Relaxed surfaces of BaVNbO6 (Pmc21)

Miller indices refer to the conventional cell with roughly a = 3.8 Å, b = 6.1 Å, c = 10.3 Å. A slab's termination, or an adsorbate's site, needn't be the most stable one. Unless it was free, the lattice is the bulk crystal's, which may come from another functional.

A (110) slab (8 Ba, 8 Nb, 48 O and 8 V atoms), relaxed in r2SCAN+rVV10 with the first 26 atoms held:
72
Lattice="7.1633 0 0 0 10.2139 0 0 0 28.1767" pbc="T T F"
V 1.15 3.517 11.805
O 5.164 1.623 12.069
O 1.655 8.193 12.114
O 2.002 5.512 12.327
O 2.543 0.405 12.658
O 2.89 3.086 12.871
O 6.544 6.73 12.916
V 3.394 8.624 13.18
Ba 0.028 10.111 13.312
Nb 3.759 1.534 13.404
O 0.406 3.609 13.544
O 4.034 7.118 13.572
O 4.558 9.72 13.893
O 5.194 4.613 14.283
O 5.718 2.011 14.604
O 2.182 8.716 14.633
Nb 5.992 6.641 14.773
Ba 2.561 5.004 14.865
V 6.357 3.517 14.996
O 3.207 1.623 15.261
O 6.862 8.193 15.306
O 0.046 5.512 15.518
O 0.586 0.405 15.85
O 0.933 3.086 16.062
O 4.588 6.73 16.107
V 1.438 8.624 16.372
O 2.406 7.183 6.778
O 2.985 2.275 8.002
O 1.995 4.744 8.129
Ba 6.723 4.156 8.167
Nb 2.901 6.576 8.313
O 4.331 5.172 8.538
O 4.236 7.966 8.83
O 7.122 1.687 8.902
V 3.202 3.628 8.862
O 4.576 0.209 9.421
O 4.906 3.035 9.695
O 1.631 6.966 9.721
Ba 2.019 0.152 9.772
Nb 5.796 1.386 10.141
V 5.246 8.563 10.157
O 2.446 3.514 10.424
O 6.156 7.127 10.388
O 6.619 9.683 10.598
O 0.089 4.597 10.936
O 0.547 2.009 11.434
O 4.138 8.633 11.445
Nb 0.821 6.681 11.509
Ba 4.646 4.977 11.636
Ba 5.106 10.084 16.54
Nb 1.767 1.575 16.668
O 5.614 3.526 16.731
O 2.041 7.116 16.743
O 2.5 9.704 17.241
O 3.133 4.577 17.579
O 3.596 2.02 17.789
O 0.142 8.621 17.752
V 4.506 3.456 18.02
Nb 3.955 6.493 18.035
Ba 0.569 5.259 18.405
O 0.957 1.859 18.456
O 4.846 8.142 18.481
O 5.176 5.316 18.756
O 5.516 2.859 19.347
O 2.629 6.794 19.274
V 6.549 8.735 19.315
O 5.421 0.065 19.639
Nb 6.85 1.469 19.864
Ba 3.029 9.263 20.01
O 0.594 9.851 20.048
O 6.766 7.382 20.175
O 0.182 2.076 21.399

A (110) slab (8 Ba, 8 Nb, 48 O and 8 V atoms), relaxed in r2SCAN+rVV10 with the first 32 atoms held:
72
Lattice="7.1633 0 0 0 10.2139 0 0 0 29.6552" pbc="T T F"
O 4.138 8.716 12.18
Nb 0.786 6.641 12.32
Ba 4.517 5.004 12.412
V 1.15 3.517 12.544
O 5.164 1.623 12.809
O 1.655 8.193 12.853
O 2.002 5.512 13.066
O 2.543 0.405 13.397
O 2.89 3.086 13.61
O 6.544 6.73 13.655
V 3.394 8.624 13.92
Nb 3.759 1.534 14.143
Ba 0.028 10.111 14.051
O 0.406 3.609 14.283
O 4.034 7.118 14.312
O 4.558 9.72 14.633
O 5.194 4.613 15.023
O 5.718 2.011 15.344
O 2.182 8.716 15.372
Nb 5.992 6.641 15.512
Ba 2.561 5.004 15.604
V 6.357 3.517 15.736
O 3.207 1.623 16
O 6.862 8.193 16.045
O 0.046 5.512 16.258
O 0.586 0.405 16.589
O 0.933 3.086 16.802
O 4.588 6.73 16.847
V 1.438 8.624 17.111
Ba 5.235 10.111 17.243
Nb 1.803 1.534 17.335
O 5.613 3.609 17.475
O 2.223 6.518 7.687
O 5.468 3.645 7.858
O 2.887 2.882 8.485
V 4.287 3.621 8.983
Ba 0.621 4.246 9.028
Nb 2.986 6.81 9.227
O 4.153 8.259 9.449
O 4.076 5.311 9.594
O 0.156 1.791 9.692
O 4.872 0.248 10.104
O 4.91 2.915 10.465
O 1.583 6.631 10.459
Ba 2.437 0.903 10.627
V 5.266 8.717 10.904
Nb 6.098 1.395 10.978
O 6.121 7.256 11.032
O 2.231 3.544 11.22
O 6.692 9.72 11.454
O 7.127 4.619 11.794
O 0.533 1.916 12.283
O 2.055 7.023 17.372
O 2.625 9.726 17.861
O 3.059 4.613 18.201
O 0.357 8.651 18.435
O 3.631 2.149 18.624
Nb 3.654 6.502 18.677
V 4.486 3.61 18.751
Ba 0.151 6.01 19.029
O 1.005 1.524 19.196
O 4.842 8.022 19.191
O 4.88 5.355 19.552
O 2.432 6.898 19.963
O 5.675 0.204 20.061
O 5.599 3.152 20.206
Nb 6.766 1.703 20.428
Ba 1.968 9.353 20.627
V 5.464 8.728 20.672
O 6.864 7.989 21.17
O 4.284 8.752 21.797
O 0.365 1.411 21.968

A (001) slab (4 Ba, 4 Nb, 24 O and 4 V atoms), relaxed in r2SCAN+rVV10 with the first 14 atoms held:
36
Lattice="7.1633 0 0 3.2505 6.3833 0 0 0 26.0139" pbc="T T F"
V 5.063 0.908 11.52
V 3.107 4.1 11.52
O 4.319 2.647 11.611
O 9.526 5.839 11.611
O 3.9 0.195 12.615
O 1.943 3.387 12.615
Ba 1.266 0.776 13.007
Ba 6.473 3.968 13.007
O 5.915 1.43 13.514
O 3.958 4.622 13.514
Nb 4.698 0.684 14.644
Nb 2.742 3.876 14.644
O 3.294 2.019 14.733
O 8.501 5.211 14.733
O 7.006 2.474 8.187
O 5.384 5.12 8.187
Ba 4.428 2.714 8.523
O 2.067 1.267 9.587
Nb 7.85 2.655 9.732
Nb 5.928 5.79 9.732
O 4.502 0.533 9.946
O 2.518 3.77 9.946
O 7.188 4.406 10.242
O 6.761 1.874 11.009
O 4.737 5.174 11.009
O 8.074 2.775 14.992
O 6.136 5.935 14.992
O 0.646 0.396 15.971
O 5.957 3.651 16.151
O 5.393 1.074 16.329
V 7.09 2.101 16.262
O 3.405 4.318 16.329
V 5.09 5.364 16.262
Ba 8.237 5.049 17.509
O 7.769 2.468 17.697
O 5.725 5.804 17.697

A (012) slab (12 Ba, 12 Nb, 72 O and 12 V atoms), relaxed in r2SCAN+rVV10 with the first 42 atoms held:
108
Lattice="7.4871 0 0 0 15.9222 0 0 0 27.5711" pbc="T T F"
O 1.872 1.704 11.818
O 5.615 1.704 11.818
O 1.872 7.946 11.781
O 5.615 7.946 11.781
Ba 0 12.981 11.836
Ba 3.744 12.981 11.836
O 0 15.815 12.386
O 3.744 15.815 12.386
V 1.872 0.162 12.492
V 5.615 0.162 12.492
O 0 3.331 12.673
O 3.744 3.331 12.673
Nb 1.872 3.772 12.925
Nb 5.615 3.772 12.925
O 1.872 5.591 12.974
O 5.615 5.591 12.974
O 1.872 11.18 13.084
O 5.615 11.18 13.084
O 1.872 14.039 13.381
O 5.615 14.039 13.381
Ba 0 7.299 13.741
Ba 3.744 7.299 13.741
O 1.872 0.506 14.208
O 5.615 0.506 14.208
O 1.872 9.04 14.686
O 5.615 9.04 14.686
V 1.872 10.789 14.721
V 5.615 10.789 14.721
O 1.872 3.559 14.77
O 5.615 3.559 14.77
O 0 10.941 14.967
O 3.744 10.941 14.967
Nb 1.872 14.409 15.163
Nb 5.615 14.409 15.163
O 0 14.735 15.552
O 3.744 14.735 15.552
O 1.872 6.389 15.735
O 5.615 6.389 15.735
O 1.872 12.631 15.699
O 5.615 12.631 15.699
Ba 0 1.744 15.753
Ba 3.744 1.744 15.753
O 1.967 13.071 8.12
O 5.52 13.071 8.12
O 3.744 11.031 8.35
O 0 11.267 8.398
O 0 14.861 8.437
O 3.744 15.024 8.457
Ba 3.744 8.059 8.555
V 1.859 11.529 8.724
V 5.628 11.529 8.724
O 1.807 1.031 8.795
O 5.68 1.031 8.795
Nb 1.862 15.14 8.918
Nb 5.625 15.14 8.918
O 1.778 6.463 9.186
O 5.709 6.463 9.186
O 1.818 9.509 9.439
O 5.669 9.509 9.439
Ba 3.744 2.413 10.049
Ba 0 2.536 10.029
O 1.883 11.854 10.376
O 5.605 11.854 10.376
O 1.91 4.271 10.723
O 5.577 4.271 10.723
O 1.872 14.87 10.735
O 5.615 14.87 10.735
V 1.836 6.047 10.762
V 5.651 6.047 10.762
O 3.744 6.307 10.934
O 0 6.155 11.11
Nb 1.846 9.708 11.263
Nb 5.641 9.708 11.263
O 3.744 10.05 11.526
O 0 10.125 11.624
O 3.744 4.525 16.285
O 0 4.559 16.351
V 1.893 4.859 16.451
V 5.594 4.859 16.451
O 3.744 8.15 16.502
O 0 8.046 16.59
O 1.873 15.847 16.799
O 5.615 15.847 16.799
Nb 1.887 8.475 16.954
Nb 5.6 8.475 16.954
O 1.852 10.342 17.018
O 5.635 10.342 17.018
O 1.871 2.689 17.316
O 5.616 2.689 17.316
Ba 3.744 12.128 17.544
Ba 0 12.194 17.551
O 1.913 5.085 18.146
O 5.574 5.085 18.146
V 1.876 15.503 18.477
V 5.611 15.503 18.477
O 1.921 13.826 18.647
O 5.566 13.826 18.647
O 0 15.596 18.629
O 1.843 8.064 18.684
O 5.644 8.064 18.684
O 3.744 15.716 18.652
Nb 1.88 2.995 19.088
Nb 5.607 2.995 19.088
Ba 0 6.43 19.28
O 1.805 1.252 19.572
O 5.682 1.252 19.572
O 3.744 3.375 19.611
O 0 3.567 19.619

A (103) slab (10 Ba, 10 Nb, 60 O and 10 V atoms), relaxed in r2SCAN+rVV10 with the first 36 atoms held:
90
Lattice="6.1072 0 0 0 15.1806 0 0 0 29.4438" pbc="T T F"
O 2.681 2.386 12.421
O 0.724 7.564 12.551
O 2.244 5.195 12.728
Ba 1.485 10.239 12.711
Nb 4.363 12.725 12.662
O 1.041 0.325 12.937
V 4.791 7.854 12.87
O 2.066 13.046 13.015
O 0.317 2.99 13.086
O 3.427 8.591 13.68
O 5.383 13.769 13.81
Nb 1.744 3.75 13.921
Ba 4.622 1.264 13.97
O 3.863 11.4 13.988
V 1.316 14.06 14.129
O 5.066 6.531 14.197
O 4.041 4.071 14.274
O 5.79 9.196 14.345
O 2.681 14.797 14.94
O 0.724 4.794 15.069
O 2.244 2.425 15.247
Ba 1.485 7.47 15.229
Nb 4.363 9.956 15.181
V 4.791 5.085 15.389
O 2.066 10.277 15.534
O 1.041 12.736 15.456
O 0.317 0.221 15.605
O 3.427 5.822 16.199
O 5.383 11 16.329
Nb 1.744 0.981 16.44
O 3.863 8.631 16.506
Ba 4.622 13.675 16.489
V 1.316 11.29 16.648
O 5.066 3.761 16.716
O 4.041 1.302 16.793
O 5.79 6.426 16.864
O 2.106 8.029 7.28
O 1.537 4.004 7.877
Ba 0.426 6.326 7.984
O 2.07 10.831 8.441
Nb 2.527 9.127 8.667
O 4.657 15.001 8.918
O 4.347 9.126 9.224
V 2.21 3.68 9.364
O 3.55 2.541 9.505
O 5.766 11.272 9.485
O 2.793 5.229 9.929
Ba 1.508 13.003 9.931
O 1.776 8.187 10.152
Nb 4.05 0.67 10.294
O 1.016 3.111 10.433
V 4.751 10.42 10.431
O 1.957 0.597 10.487
O 0.307 5.876 10.472
O 3.373 11.329 11.018
O 5.462 1.409 11.294
Nb 1.725 6.56 11.356
O 3.897 14.248 11.479
Ba 4.72 4.258 11.554
V 1.261 1.56 11.742
O 3.942 7.013 11.704
O 5.266 9.344 11.72
O 5.801 11.979 11.855
O 2.692 11.955 17.429
O 0.77 2.089 17.514
Nb 4.293 7.087 17.736
O 2.117 14.836 17.819
V 4.777 2.397 17.871
Ba 1.434 4.622 17.867
O 1.035 9.912 17.896
O 2.104 7.363 17.993
O 0.315 12.477 18.142
O 3.39 2.954 18.627
V 1.09 8.479 18.843
O 5.176 0.812 18.961
O 3.88 5.743 18.979
O 5.388 8.137 18.957
Nb 1.753 13.199 19.097
Ba 4.444 10.809 19.188
O 3.977 13.515 19.233
O 5.819 3.338 19.467
V 4.954 14.707 20.031
O 2.228 11.829 20.123
O 1.802 8.857 20.218
O 0.586 14.211 20.332
Ba 1.75 1.691 20.388
Nb 4.499 4.432 20.379
O 4.101 0.111 21.283
O 3.167 3.555 21.255
O 5.448 5.371 21.479
